Relaxed structures from a DFT study of the reaction N2* → 2 N* on Mo(110) precovered with 10.7 O per nm²

They can include metastable forms and reference structures, such as a clean host or a free molecule. Learned potentials proposed many of the starting structures, and made any amorphous part.

A slab (Mo64O12), relaxed in rev-vdW-DF2 with the first 32 atoms held:
76
Lattice="10.9074 0 0 -3.6358 10.2836 0 0 0 22.5" pbc="T T F"
Mo 0 0 6
Mo 2.727 0 6
Mo 5.454 0 6
Mo 8.181 0 6
Mo -0.909 2.571 6
Mo 1.818 2.571 6
Mo 4.545 2.571 6
Mo 7.272 2.571 6
Mo -1.818 5.142 6
Mo 0.909 5.142 6
Mo 3.636 5.142 6
Mo 6.363 5.142 6
Mo -2.727 7.713 6
Mo 0 7.713 6
Mo 2.727 7.713 6
Mo 5.454 7.713 6
Mo 0.909 1.285 8.226
Mo 3.636 1.285 8.226
Mo 6.363 1.285 8.226
Mo 9.089 1.285 8.226
Mo 0 3.856 8.226
Mo 2.727 3.856 8.226
Mo 5.454 3.856 8.226
Mo 8.181 3.856 8.226
Mo -0.909 6.427 8.226
Mo 1.818 6.427 8.226
Mo 4.545 6.427 8.226
Mo 7.272 6.427 8.226
Mo -1.818 8.998 8.226
Mo 0.909 8.998 8.226
Mo 3.636 8.998 8.226
Mo 6.363 8.998 8.226
Mo 2.725 0.003 10.448
Mo 4.563 2.555 10.426
Mo 1.831 10.27 10.449
Mo 4.556 10.256 10.439
Mo 0.005 0.009 10.499
Mo -0.843 2.534 10.456
Mo 7.314 2.521 10.476
Mo 1.85 2.559 10.504
Mo -1.787 5.111 10.487
Mo 3.689 5.124 10.473
Mo 6.413 5.105 10.478
Mo 0.95 5.156 10.455
Mo -2.722 7.705 10.474
Mo 0.005 7.713 10.478
Mo 2.746 7.703 10.466
Mo 5.471 7.697 10.478
Mo 3.669 1.194 12.604
Mo 6.278 1.253 12.6
Mo 5.65 3.796 12.648
Mo 8.479 3.752 12.635
Mo 8.938 1.061 12.717
Mo 3.016 3.816 12.744
Mo 0.323 3.993 12.651
Mo 4.655 6.35 12.728
Mo 7.38 6.338 12.736
Mo -0.829 6.404 12.744
Mo 1.943 6.382 12.727
Mo 0.875 8.897 12.657
Mo 3.568 8.904 12.718
Mo 6.329 8.871 12.672
Mo -1.888 8.979 12.704
Mo 0.678 1.396 12.931
O 9.983 2.514 13.658
O 2.18 0.417 13.752
O 7.521 0.317 13.894
O 1.599 2.989 13.883
O 5.996 5.319 13.887
O 8.701 5.348 13.872
O 3.267 5.429 13.924
O 0.518 5.54 13.945
O 2.161 8.041 13.926
O 4.939 8.015 13.898
O 7.642 8.027 13.904
O -0.521 8.09 13.882
